Relaxed point defects in Ca2ScSbN4 (P2/c)

Each is one defect in a periodic cell, named by the atoms that it adds and removes. Nearby atoms may have rearranged, and its site needn't be the most stable one. Unless it was free, the lattice is the bulk crystal's, which may come from another functional.

N in place of one Ca atom (Ca23N49Sb12Sc12, charge -3), loosely relaxed in r2SCAN+rVV10:
96
Lattice="9.7642 0 5.515 7.7485 -6.5427 -5.2072 7.7485 6.5427 -5.2072" pbc="T T T"
Sb 14.952 0.75 -9.155
N 15.794 -0.821 -7.76
N 13.219 -2.438 -7.682
N 13.233 0.707 -7.724
Ca 17.082 0.951 -6.588
Ca 11.144 4.077 -6.467
Ca 11.129 -2.547 -6.388
Sb 14.059 -0.872 -6.424
Ca 11.109 0.786 -6.446
Sc 14.018 2.483 -6.418
Sb 19.938 -0.868 -6.339
N 8.981 -2.288 -5.458
N 8.924 -5.873 -5.312
N 9.051 4.12 -5.265
N 14.912 -2.41 -5.17
N 8.999 0.779 -5.197
N 12.328 -0.81 -5.073
N 14.8 0.764 -5.115
N 12.373 -4.143 -5.042
N 18.195 -0.737 -5.038
N 20.713 0.778 -4.993
N 12.263 2.396 -5.032
N 18.142 2.413 -4.951
Sc 7.418 -2.547 -3.869
Sb 7.285 0.836 -3.882
Sc 7.279 4.021 -3.863
Sc 13.088 -2.527 -3.756
Ca 10.159 -1.094 -3.79
Ca 16.033 -0.812 -3.783
Sb 13.102 0.831 -3.762
Ca 10.194 2.437 -3.822
Ca 16.033 2.456 -3.768
Sc 13.112 4.045 -3.771
Ca 10.187 5.8 -3.834
Ca 16.039 -4.074 -3.724
Sc 18.922 -2.495 -3.656
Sb 18.977 0.861 -3.711
Ca 21.828 -0.863 -3.599
N 9.059 -3.683 -3.087
N 7.883 -4.245 -2.584
N 8.027 -0.749 -2.551
N 8.116 2.403 -2.611
N 13.963 -4.134 -2.505
N 5.452 -2.396 -2.455
N 13.945 -0.73 -2.451
N 5.548 0.776 -2.532
N 13.948 2.417 -2.517
N 13.94 5.731 -2.467
N 11.505 -5.862 -2.384
N 17.128 -2.405 -2.372
N 19.702 -0.747 -2.404
N 11.397 0.758 -2.442
N 17.228 0.789 -2.37
N 19.788 2.411 -2.401
N 11.332 4.115 -2.401
N 11.49 -2.31 -2.266
N 17.169 4.115 -2.293
Sc 12.155 -4.033 -1.185
Ca 9.31 -2.474 -1.186
Sb 6.316 -0.866 -1.233
Ca 9.262 0.818 -1.187
Ca 3.354 0.88 -1.168
Sc 6.323 2.479 -1.211
Ca 9.244 4.095 -1.181
Ca 15.067 -5.714 -1.089
Ca 15.107 -2.456 -1.06
Sb 12.222 -0.829 -1.082
Sb 17.962 -0.828 -1.089
Ca 15.09 0.85 -1.071
Sc 12.152 2.499 -1.129
Ca 15.081 4.057 -1.072
Sc 18.01 2.488 -1.012
Sc 18.015 -4.054 -0.94
N 7.157 -2.429 0.025
N 4.597 -0.768 0.119
N 7.103 0.743 0.094
N 12.987 4.116 0.136
N 13.038 -2.412 0.2
N 10.473 -0.749 0.234
N 12.948 0.785 0.216
N 16.217 -4.144 0.336
N 16.258 -0.74 0.31
N 10.382 2.407 0.261
N 16.209 5.719 0.306
N 16.212 2.412 0.376
Sb 5.359 0.865 1.432
Sc 11.247 -2.498 1.521
Ca 8.294 -0.849 1.46
Ca 14.153 -4.071 1.6
Ca 14.163 -0.835 1.613
Sb 11.199 0.854 1.551
Ca 14.123 2.459 1.608
N 9.463 0.761 2.837
N 12.034 2.41 2.801
N 11.982 -0.765 2.858
Sb 10.247 -0.878 4.155

N in place of one Ca atom (Ca23N49Sb12Sc12, charge -5), loosely relaxed in r2SCAN+rVV10:
96
Lattice="9.7642 0 5.515 7.7485 -6.5427 -5.2072 7.7485 6.5427 -5.2072" pbc="T T T"
Sb 15.059 0.807 -9.229
N 13.205 -2.457 -7.691
N 15.837 -1.004 -7.654
N 13.11 0.692 -7.609
Ca 17.01 0.953 -6.632
Ca 11.144 4.064 -6.46
Ca 11.136 -2.544 -6.399
Sb 14.051 -0.865 -6.444
Ca 11.095 0.785 -6.407
Sc 14.035 2.484 -6.413
Sb 19.933 -0.861 -6.342
N 9.001 -2.293 -5.465
N 9.06 4.103 -5.272
N 8.987 0.772 -5.189
N 14.89 -2.433 -5.139
N 14.788 0.755 -5.094
N 12.355 -4.148 -5.048
N 12.313 -0.829 -5.042
N 18.202 -0.729 -5.033
N 20.716 0.774 -4.99
N 12.225 2.401 -4.981
N 18.146 2.398 -4.967
Sb 7.279 0.835 -3.882
Sc 7.401 -2.55 -3.846
Sc 13.085 -2.533 -3.763
Ca 10.151 -1.111 -3.783
Ca 16.033 -0.813 -3.798
Sb 13.085 0.829 -3.761
Ca 10.181 2.449 -3.805
Ca 16.028 2.459 -3.796
Sc 13.11 4.047 -3.777
Sc 7.297 4.058 -3.843
Ca 10.153 5.823 -3.838
Ca 16.037 -4.074 -3.72
Sc 18.94 -2.493 -3.656
Sb 18.976 0.86 -3.713
Ca 21.869 -0.839 -3.59
N 9.034 -3.707 -3.078
N 8.103 2.373 -2.609
N 13.959 -4.145 -2.51
N 5.42 -2.386 -2.458
N 8.024 -0.748 -2.544
N 13.946 -0.729 -2.455
N 5.544 0.77 -2.543
N 13.951 2.413 -2.511
N 11.486 -5.858 -2.388
N 17.135 -2.394 -2.393
N 19.697 -0.748 -2.404
N 11.385 0.756 -2.429
N 17.224 0.787 -2.374
N 19.785 2.406 -2.404
N 11.323 4.121 -2.381
N 13.928 5.743 -2.449
N 7.918 -3.91 -2.281
N 11.489 -2.319 -2.263
N 17.174 4.091 -2.325
Sc 12.146 -4.043 -1.182
Ca 9.298 -2.451 -1.175
Sb 6.309 -0.877 -1.223
Ca 9.254 0.816 -1.185
Ca 3.392 0.861 -1.231
Sc 6.323 2.487 -1.209
Ca 15.088 -5.709 -1.082
Ca 15.103 -2.447 -1.083
Sb 12.227 -0.835 -1.092
Sb 17.963 -0.836 -1.088
Ca 15.096 0.846 -1.084
Sc 12.161 2.505 -1.136
Ca 9.258 4.06 -1.135
Ca 15.089 4.056 -1.079
Sc 18.027 -4.059 -0.955
Sc 18.01 2.48 -1.007
N 1.264 0.64 -0.287
N 7.115 -2.367 0.114
N 4.579 -0.763 0.122
N 7.092 0.75 0.096
N 12.995 4.122 0.135
N 13.046 -2.427 0.183
N 10.474 -0.75 0.224
N 12.955 0.781 0.201
N 16.213 -4.06 0.263
N 16.258 -0.744 0.303
N 10.39 2.395 0.26
N 16.246 5.7 0.26
N 16.214 2.399 0.364
Sb 5.343 0.863 1.434
Sc 11.259 -2.513 1.511
Ca 8.285 -0.841 1.467
Sb 11.205 0.851 1.533
Ca 14.188 -4.101 1.624
Ca 14.162 -0.85 1.593
Ca 14.14 2.465 1.589
N 12.004 -0.802 2.789
N 9.462 0.764 2.799
N 12.055 2.417 2.765
Sb 10.261 -0.905 4.11

N in place of one Ca atom (Ca23N49Sb12Sc12, charge +2, atomic moments summing to 0.7 μB), loosely relaxed in r2SCAN+rVV10:
96
Lattice="9.7642 0 5.515 7.7485 -6.5427 -5.2072 7.7485 6.5427 -5.2072" pbc="T T T"
Sb 15.007 0.848 -9.093
N 15.78 -0.781 -7.766
N 13.304 0.78 -7.755
N 13.229 -2.422 -7.682
Ca 11.114 4.038 -6.464
Ca 11.11 -2.399 -6.388
Sb 14.079 -0.843 -6.441
Ca 11.09 0.773 -6.374
Ca 16.98 0.811 -6.387
Sc 14.067 2.45 -6.425
Sb 19.889 -0.866 -6.314
N 8.977 -2.491 -5.367
N 8.924 0.804 -5.278
N 9.033 4.118 -5.272
N 8.975 -5.794 -5.227
N 14.895 -2.437 -5.165
N 12.439 -0.755 -5.127
N 14.863 0.794 -5.1
N 12.279 -4.13 -5.037
N 18.186 -0.764 -4.995
N 20.679 0.799 -4.993
N 12.275 2.412 -5.036
N 18.128 2.402 -4.931
Sb 7.249 0.97 -4.031
Ca 10.123 -4.105 -3.922
Sc 7.331 -2.527 -3.932
Sc 13.121 -2.434 -3.857
Sc 7.263 4.08 -3.886
Sb 13.094 0.841 -3.787
Ca 10.192 2.319 -3.818
Ca 10.166 5.677 -3.816
Ca 16.008 -4.077 -3.733
Sc 18.929 -2.479 -3.66
Ca 16.035 -0.832 -3.735
Ca 16.017 2.457 -3.698
Sc 13.073 4.019 -3.74
Ca 21.851 -0.823 -3.591
Sb 18.937 0.848 -3.642
N 10.005 -1.456 -3.193
N 8.883 -1.052 -2.76
N 10.969 -2.154 -2.704
N 8.106 -4.139 -2.618
N 8.094 2.366 -2.647
N 13.862 -4.084 -2.503
N 5.55 -2.365 -2.453
N 5.682 0.688 -2.535
N 13.942 2.434 -2.51
N 13.836 5.807 -2.461
N 11.355 -5.735 -2.441
N 13.825 -0.786 -2.434
N 11.471 0.81 -2.366
N 17.211 0.77 -2.351
N 19.778 2.42 -2.41
N 11.321 4.125 -2.372
N 17.128 -2.409 -2.304
N 19.699 -0.76 -2.348
N 17.155 4.148 -2.308
Ca 3.356 0.852 -1.279
Ca 9.273 0.795 -1.225
Sc 6.318 2.499 -1.227
Ca 9.235 4.047 -1.176
Ca 15.08 -5.704 -1.065
Sc 17.958 -4.054 -1.054
Ca 9.233 -2.59 -1.051
Ca 15.045 -2.471 -1.091
Sb 6.147 -0.871 -1.074
Ca 15.083 0.85 -1.095
Sc 12.16 2.529 -1.102
Sc 17.992 2.517 -1.052
Ca 15.061 4.096 -1.076
Sc 12.178 -4.165 -1.023
Sb 17.997 -0.867 -0.994
Sb 12.213 -0.66 -1.018
N 7.131 -2.383 0.034
N 12.919 -2.378 0.06
N 4.511 -0.765 0.138
N 7.058 0.742 0.083
N 10.444 -0.762 0.194
N 12.982 4.16 0.156
N 12.965 0.809 0.263
N 10.358 2.394 0.268
N 16.153 2.46 0.346
N 16.253 5.78 0.316
N 16.186 -4.11 0.39
N 16.282 -0.748 0.368
Sc 11.193 -2.475 1.54
Ca 8.265 -0.82 1.482
Sb 5.317 0.894 1.474
Ca 14.132 -4.078 1.635
Ca 14.141 -0.845 1.601
Sb 11.179 0.882 1.567
Ca 14.095 2.52 1.607
N 11.966 -0.76 2.849
N 12.014 2.42 2.798
N 9.454 0.757 2.856
Sb 10.233 -0.859 4.19

N in place of one Ca atom (Ca23N49Sb12Sc12, charge -2, atomic moments summing to 0.7 μB), loosely relaxed in r2SCAN+rVV10:
96
Lattice="9.7642 0 5.515 7.7485 -6.5427 -5.2072 7.7485 6.5427 -5.2072" pbc="T T T"
Sb 14.939 0.714 -9.183
N 15.783 -0.779 -7.796
N 13.279 0.729 -7.761
N 13.226 -2.431 -7.685
Ca 17.076 0.941 -6.561
Ca 11.117 0.793 -6.459
Ca 11.147 4.08 -6.469
Ca 11.128 -2.544 -6.392
Sb 14.063 -0.868 -6.427
Sc 14.015 2.487 -6.409
Sb 19.934 -0.87 -6.339
N 8.976 -2.327 -5.426
N 8.903 -5.87 -5.279
N 9.05 4.117 -5.272
N 14.917 -2.403 -5.183
N 9.004 0.763 -5.205
N 12.336 -0.799 -5.086
N 14.81 0.768 -5.127
N 12.367 -4.14 -5.042
N 18.19 -0.741 -5.033
N 20.703 0.775 -4.99
N 12.273 2.4 -5.045
N 18.138 2.423 -4.951
Sc 7.393 -2.528 -3.863
Sb 7.288 0.835 -3.886
Sc 7.276 4.004 -3.879
Sc 13.085 -2.524 -3.758
Ca 10.171 -1.063 -3.803
Ca 16.032 -0.816 -3.776
Sb 13.107 0.836 -3.766
Ca 10.199 2.438 -3.829
Ca 16.034 2.455 -3.76
Sc 13.11 4.051 -3.764
Ca 10.195 5.789 -3.836
Ca 16.035 -4.072 -3.733
Sc 18.926 -2.494 -3.665
Sb 18.968 0.861 -3.707
Ca 21.822 -0.867 -3.6
N 9.081 -3.711 -2.987
N 7.889 -4.226 -2.6
N 8.038 -0.757 -2.554
N 8.118 2.409 -2.617
N 13.959 -4.133 -2.508
N 5.462 -2.394 -2.463
N 13.945 -0.732 -2.455
N 5.56 0.773 -2.534
N 13.946 2.415 -2.52
N 13.935 5.73 -2.467
N 11.496 -5.862 -2.385
N 17.13 -2.419 -2.352
N 19.702 -0.758 -2.39
N 11.399 0.76 -2.446
N 17.23 0.78 -2.363
N 19.788 2.409 -2.402
N 11.331 4.112 -2.406
N 11.482 -2.308 -2.273
N 17.172 4.111 -2.296
Sc 12.153 -4.035 -1.184
Sb 6.32 -0.864 -1.229
Ca 9.259 0.834 -1.188
Ca 3.349 0.879 -1.161
Sc 6.32 2.479 -1.212
Ca 9.245 4.101 -1.191
Ca 15.054 -5.718 -1.091
Ca 15.094 -2.46 -1.062
Ca 9.351 -2.41 -1.137
Sb 12.229 -0.827 -1.087
Sb 17.966 -0.842 -1.073
Ca 15.092 0.845 -1.072
Sc 12.15 2.496 -1.13
Ca 15.077 4.052 -1.076
Sc 18.005 -4.052 -0.973
Sc 18.01 2.481 -1.018
N 7.172 -2.433 0.016
N 4.598 -0.771 0.115
N 7.103 0.745 0.094
N 12.985 4.115 0.138
N 13.034 -2.411 0.196
N 10.469 -0.743 0.238
N 12.945 0.786 0.215
N 16.258 -0.758 0.314
N 10.38 2.414 0.259
N 16.202 5.711 0.294
N 16.226 -4.174 0.369
N 16.214 2.405 0.373
Sb 5.354 0.865 1.429
Sc 11.249 -2.499 1.53
Ca 8.283 -0.843 1.473
Sb 11.196 0.857 1.548
Ca 14.145 -4.067 1.593
Ca 14.153 -0.831 1.615
Ca 14.122 2.456 1.609
N 9.461 0.758 2.841
N 12.029 2.407 2.808
N 11.977 -0.76 2.864
Sb 10.244 -0.884 4.154

N in place of one Ca atom (Ca23N49Sb12Sc12, charge -4, atomic moments summing to 0.7 μB), loosely relaxed in r2SCAN+rVV10:
96
Lattice="9.7642 0 5.515 7.7485 -6.5427 -5.2072 7.7485 6.5427 -5.2072" pbc="T T T"
Sb 14.971 0.762 -9.166
N 13.213 -2.447 -7.683
N 15.815 -0.895 -7.708
N 13.168 0.695 -7.672
Ca 17.063 0.946 -6.601
Ca 11.149 4.067 -6.464
Ca 11.131 -2.547 -6.392
Sb 14.051 -0.873 -6.425
Ca 11.109 0.787 -6.43
Sc 14.041 2.473 -6.437
Sb 19.937 -0.867 -6.344
N 8.99 -2.286 -5.467
N 8.967 -5.887 -5.386
N 9.055 4.108 -5.266
N 14.903 -2.42 -5.158
N 8.995 0.775 -5.194
N 12.321 -0.821 -5.06
N 14.793 0.757 -5.11
N 12.366 -4.147 -5.044
N 18.198 -0.735 -5.035
N 20.714 0.776 -4.991
N 12.246 2.4 -5.007
N 18.145 2.406 -4.959
Sc 7.41 -2.54 -3.867
Sb 7.283 0.838 -3.884
Sc 7.284 4.037 -3.86
Sc 13.085 -2.531 -3.756
Ca 10.154 -1.107 -3.787
Ca 16.033 -0.812 -3.788
Sb 13.092 0.834 -3.763
Ca 10.19 2.442 -3.815
Ca 16.029 2.458 -3.784
Sc 13.115 4.042 -3.783
Ca 10.171 5.808 -3.837
Ca 16.039 -4.073 -3.722
Sc 18.929 -2.496 -3.654
Sb 18.976 0.859 -3.712
Ca 21.84 -0.858 -3.599
N 9.077 -3.68 -3.106
N 8.11 2.392 -2.608
N 13.964 -4.138 -2.506
N 5.437 -2.392 -2.462
N 8.026 -0.75 -2.547
N 13.947 -0.727 -2.454
N 5.547 0.773 -2.538
N 13.951 2.414 -2.515
N 13.934 5.736 -2.457
N 11.497 -5.861 -2.387
N 7.934 -4.05 -2.421
N 17.129 -2.401 -2.382
N 19.7 -0.747 -2.405
N 11.39 0.755 -2.436
N 17.223 0.789 -2.373
N 19.784 2.408 -2.401
N 11.323 4.118 -2.391
N 11.491 -2.313 -2.263
N 17.175 4.102 -2.312
Sc 12.15 -4.037 -1.182
Ca 9.291 -2.471 -1.186
Sb 6.312 -0.873 -1.228
Ca 9.256 0.816 -1.185
Ca 3.372 0.87 -1.196
Sc 6.323 2.479 -1.209
Ca 9.249 4.079 -1.161
Ca 15.076 -5.713 -1.084
Ca 15.104 -2.448 -1.07
Sb 12.227 -0.833 -1.086
Sb 17.962 -0.829 -1.092
Ca 15.092 0.85 -1.077
Sc 12.153 2.502 -1.136
Ca 15.083 4.056 -1.08
Sc 18.011 2.484 -1.012
Sc 18.021 -4.059 -0.937
N 7.133 -2.397 0.07
N 4.588 -0.768 0.119
N 7.098 0.746 0.096
N 12.989 4.114 0.135
N 13.043 -2.42 0.193
N 10.473 -0.749 0.229
N 12.95 0.784 0.209
N 16.214 -4.1 0.31
N 16.257 -0.739 0.307
N 10.384 2.403 0.259
N 16.219 5.704 0.285
N 16.211 2.408 0.372
Sb 5.353 0.863 1.435
Sc 11.249 -2.503 1.517
Ca 8.289 -0.848 1.463
Sb 11.201 0.855 1.546
Ca 14.162 -4.081 1.61
Ca 14.16 -0.842 1.604
Ca 14.13 2.461 1.6
N 11.992 -0.781 2.827
N 9.46 0.764 2.819
N 12.046 2.412 2.787
Sb 10.251 -0.889 4.14

N in place of one Sc atom (Ca24N49Sb12Sc11, charge +2), loosely relaxed in r2SCAN+rVV10:
96
Lattice="9.7642 0 5.515 7.7485 -6.5427 -5.2072 7.7485 6.5427 -5.2072" pbc="T T T"
Sb 15.037 0.596 -9.11
N 15.837 -0.761 -7.757
N 13.341 0.71 -7.763
N 13.275 -2.416 -7.708
Ca 11.205 -2.443 -6.506
Ca 11.1 0.813 -6.468
Ca 11.133 4.074 -6.526
Sb 14.068 -0.87 -6.415
Ca 17.021 0.836 -6.368
Sb 19.893 -0.847 -6.33
Sc 14.007 2.417 -6.298
N 9.193 -2.414 -5.392
N 9.078 4.148 -5.302
N 8.961 -5.766 -5.183
N 14.898 -2.395 -5.167
N 9.012 0.787 -5.204
N 12.365 -0.738 -5.09
N 14.867 0.794 -5.135
N 12.267 2.448 -5.088
N 12.275 -4.116 -5.024
N 18.155 -0.756 -5.015
N 20.66 0.753 -5.047
N 18.099 2.436 -4.971
Ca 10.126 -3.993 -3.878
Sb 7.281 0.794 -3.892
Sc 7.281 3.973 -3.89
Ca 10.232 5.709 -3.857
Sc 13.101 -2.465 -3.762
Ca 10.08 -0.86 -3.818
Sb 13.097 0.847 -3.758
Ca 10.186 2.471 -3.837
Sc 13.096 4.084 -3.776
Ca 16.054 -4.039 -3.69
Sc 18.953 -2.468 -3.676
Ca 16.029 -0.825 -3.705
Sb 18.909 0.846 -3.669
Ca 16.046 2.497 -3.721
Ca 21.839 -0.864 -3.626
N 6.704 -3.457 -3.521
N 5.768 -2.749 -2.888
N 7.774 -3.967 -2.822
N 8.096 2.436 -2.612
N 13.922 2.438 -2.554
N 11.355 -5.744 -2.467
N 13.947 -4.09 -2.483
N 13.87 -0.754 -2.451
N 8.057 -0.64 -2.451
N 5.55 0.72 -2.526
N 11.39 0.777 -2.457
N 13.868 5.82 -2.461
N 11.297 -2.403 -2.391
N 19.695 -0.74 -2.386
N 17.226 0.795 -2.363
N 19.771 2.432 -2.409
N 11.333 4.146 -2.398
N 17.146 -2.428 -2.251
N 17.16 4.144 -2.295
Ca 3.417 0.841 -1.279
Ca 9.183 -2.387 -1.218
Ca 9.294 0.91 -1.158
Sc 6.342 2.525 -1.224
Ca 9.246 4.083 -1.174
Ca 15.05 -5.687 -1.092
Sc 12.123 -4.013 -1.145
Sb 12.147 -0.841 -1.115
Sb 6.454 -0.683 -1.126
Ca 15.082 0.882 -1.101
Sc 12.162 2.508 -1.12
Ca 15.071 4.078 -1.077
Sc 18.096 -3.969 -1.004
Ca 15.1 -2.388 -1.01
Sb 17.986 -0.885 -0.959
Sc 17.985 2.475 -1.021
N 7.118 -2.39 -0.003
N 4.628 -0.786 0.041
N 12.977 -2.415 0.142
N 12.98 4.133 0.131
N 10.425 -0.749 0.215
N 7.104 0.834 0.161
N 12.937 0.76 0.201
N 16.261 -0.661 0.254
N 10.395 2.441 0.288
N 16.242 5.777 0.28
N 16.21 2.439 0.369
N 16.226 -4 0.75
Ca 13.948 -4.184 1.513
Sc 11.187 -2.47 1.51
Ca 14.22 -0.874 1.539
Ca 8.302 -0.81 1.499
Sb 5.348 0.919 1.461
Sb 11.224 0.873 1.535
Ca 14.127 2.448 1.581
N 11.992 -0.761 2.842
N 12.035 2.421 2.803
N 9.485 0.778 2.914
Sb 10.262 -0.865 4.145

N in place of one Sc atom (Ca24N49Sb12Sc11, charge -2, atomic moments summing to 1.4 μB), loosely relaxed in r2SCAN+rVV10:
96
Lattice="9.7642 0 5.515 7.7485 -6.5427 -5.2072 7.7485 6.5427 -5.2072" pbc="T T T"
Sb 14.92 0.765 -9.224
N 15.767 -0.735 -7.794
N 13.287 0.774 -7.77
N 13.245 -2.391 -7.726
Ca 11.197 -2.456 -6.529
Ca 11.11 0.815 -6.468
Ca 11.083 4.084 -6.463
Sb 14.065 -0.829 -6.446
Sc 13.981 2.567 -6.431
Sb 19.885 -0.849 -6.337
Ca 17 0.809 -6.348
N 9.194 -2.407 -5.504
N 9.023 4.138 -5.282
N 8.983 -5.784 -5.226
N 14.888 -2.396 -5.178
N 9.005 0.783 -5.204
N 12.267 -4.11 -5.056
N 12.344 -0.761 -5.109
N 14.824 0.781 -5.12
N 18.164 -0.772 -5.011
N 20.654 0.779 -5.028
N 12.262 2.408 -5.041
N 18.11 2.434 -4.955
Ca 10.201 -4.056 -3.883
Sb 7.246 0.827 -3.887
Sc 7.259 4.029 -3.892
Sc 13.092 -2.469 -3.776
Ca 9.91 -0.983 -3.789
Sb 13.076 0.843 -3.798
Ca 10.167 2.436 -3.829
Sc 13.085 4.071 -3.783
Ca 10.161 5.717 -3.835
Ca 16.018 -4.05 -3.704
Sc 18.926 -2.489 -3.66
Ca 16.007 -0.831 -3.709
Sb 18.948 0.868 -3.676
Ca 16.01 2.477 -3.747
Ca 21.831 -0.82 -3.643
N 8.234 -3.098 -3.067
N 8.099 -4.277 -2.57
N 5.494 0.815 -2.564
N 8.09 2.478 -2.619
N 11.368 -5.764 -2.455
N 13.917 -4.117 -2.52
N 13.868 -0.763 -2.461
N 11.367 0.743 -2.462
N 13.91 2.427 -2.533
N 13.849 5.758 -2.472
N 11.323 -2.409 -2.381
N 19.696 -0.731 -2.402
N 7.996 -0.517 -2.43
N 17.226 0.791 -2.373
N 19.781 2.425 -2.422
N 11.303 4.13 -2.399
N 5.351 -2.404 -2.35
N 17.128 -2.409 -2.302
N 17.15 4.127 -2.309
Sb 6.302 -0.862 -1.276
Ca 3.391 0.838 -1.308
Sc 6.32 2.495 -1.239
Ca 9.216 4.087 -1.185
Ca 15.028 -5.731 -1.128
Sc 12.164 -4.03 -1.129
Ca 9.264 -2.375 -1.105
Sb 12.161 -0.842 -1.134
Ca 9.245 0.908 -1.147
Ca 15.058 0.861 -1.104
Sc 12.143 2.503 -1.127
Ca 15.061 4.064 -1.09
Sc 17.969 -4.009 -0.955
Ca 15.155 -2.478 -0.957
Sb 17.973 -0.878 -0.988
Sc 17.972 2.475 -1.022
N 7.146 -2.412 0.033
N 12.988 -2.399 0.137
N 4.576 -0.739 0.121
N 7.059 0.8 0.121
N 12.972 4.135 0.123
N 10.436 -0.741 0.213
N 16.253 -0.655 0.242
N 12.924 0.769 0.184
N 16.16 -4.3 0.282
N 10.368 2.445 0.271
N 16.195 2.438 0.35
N 16.231 5.722 0.263
Sb 5.346 0.868 1.399
Sc 11.224 -2.489 1.53
Ca 8.255 -0.82 1.467
Sb 11.208 0.862 1.527
Ca 14.208 -4.013 1.612
Ca 14.227 -0.867 1.576
Ca 14.113 2.469 1.564
N 11.961 -0.772 2.841
N 9.483 0.752 2.835
N 12.024 2.403 2.759
Sb 10.232 -0.861 4.143

N in place of one Sc atom (Ca24N49Sb12Sc11, charge -4), loosely relaxed in r2SCAN+rVV10:
96
Lattice="9.7642 0 5.515 7.7485 -6.5427 -5.2072 7.7485 6.5427 -5.2072" pbc="T T T"
Sb 14.838 0.758 -9.355
N 15.75 -0.919 -7.771
N 13.196 0.722 -7.807
N 13.205 -2.429 -7.73
Sc 14.232 2.544 -6.597
Ca 11.169 -2.459 -6.503
Sb 14.069 -0.829 -6.488
Ca 11.164 0.845 -6.478
Sb 19.874 -0.838 -6.35
Ca 11.133 4.081 -6.442
Ca 17.035 0.882 -6.311
N 9.155 -2.413 -5.432
N 8.95 -5.825 -5.341
N 9.022 4.146 -5.293
N 14.871 -2.406 -5.164
N 9.008 0.79 -5.211
N 12.338 -0.759 -5.109
N 14.825 0.793 -5.13
N 12.229 -4.1 -5.038
N 18.177 -0.767 -4.994
N 20.66 0.782 -5.02
N 12.249 2.422 -5.022
N 18.174 2.452 -4.901
Sb 7.256 0.823 -3.884
Sc 7.258 4.033 -3.883
Ca 10.028 -4.009 -3.798
Sc 13.074 -2.463 -3.779
Ca 10 -0.916 -3.802
Sb 13.088 0.881 -3.83
Ca 10.168 2.476 -3.832
Ca 16.021 2.515 -3.791
Sc 13.093 4.069 -3.846
Ca 10.078 5.783 -3.797
Ca 16.003 -4.035 -3.71
Sc 18.921 -2.475 -3.67
Ca 16.002 -0.813 -3.729
Sb 18.963 0.882 -3.656
Ca 21.808 -0.843 -3.646
N 8.107 -4.886 -2.701
N 5.504 0.808 -2.564
N 8.077 2.45 -2.629
N 13.906 -4.103 -2.53
N 13.884 -0.732 -2.472
N 8.035 -0.553 -2.463
N 11.374 0.778 -2.458
N 13.925 2.443 -2.545
N 13.83 5.764 -2.477
N 11.38 -5.744 -2.448
N 5.37 -2.392 -2.382
N 11.355 -2.348 -2.36
N 19.694 -0.736 -2.373
N 17.227 0.809 -2.381
N 19.798 2.437 -2.398
N 11.288 4.152 -2.397
N 8.336 -3.597 -2.311
N 17.132 -2.392 -2.312
N 17.159 4.139 -2.329
Sb 6.313 -0.878 -1.291
Ca 3.37 0.85 -1.289
Ca 14.984 -5.723 -1.157
Ca 9.231 0.931 -1.152
Sc 6.297 2.502 -1.233
Ca 9.201 4.1 -1.178
Sc 12.147 -4 -1.126
Ca 9.282 -2.23 -1.074
Sb 12.189 -0.801 -1.134
Ca 15.073 0.88 -1.122
Sc 12.145 2.529 -1.148
Ca 15.053 4.06 -1.114
Sc 17.946 -4.01 -0.97
Ca 15.137 -2.452 -0.987
Sb 17.977 -0.879 -0.975
Sc 17.983 2.482 -1.023
N 13.002 -2.374 0.134
N 7.129 -2.332 0.09
N 4.554 -0.722 0.116
N 7.052 0.821 0.112
N 12.968 4.135 0.112
N 16.104 -4.261 0.193
N 10.474 -0.676 0.243
N 16.249 -0.638 0.227
N 12.948 0.803 0.177
N 16.19 5.699 0.2
N 16.198 2.431 0.338
N 10.368 2.459 0.268
Sb 5.315 0.879 1.391
Sc 11.248 -2.476 1.535
Ca 8.236 -0.791 1.479
Sb 11.214 0.883 1.519
Ca 14.213 -4.009 1.617
Ca 14.23 -0.858 1.579
Ca 14.119 2.468 1.562
N 11.994 -0.768 2.827
N 9.477 0.77 2.805
N 12.028 2.422 2.754
Sb 10.257 -0.859 4.103
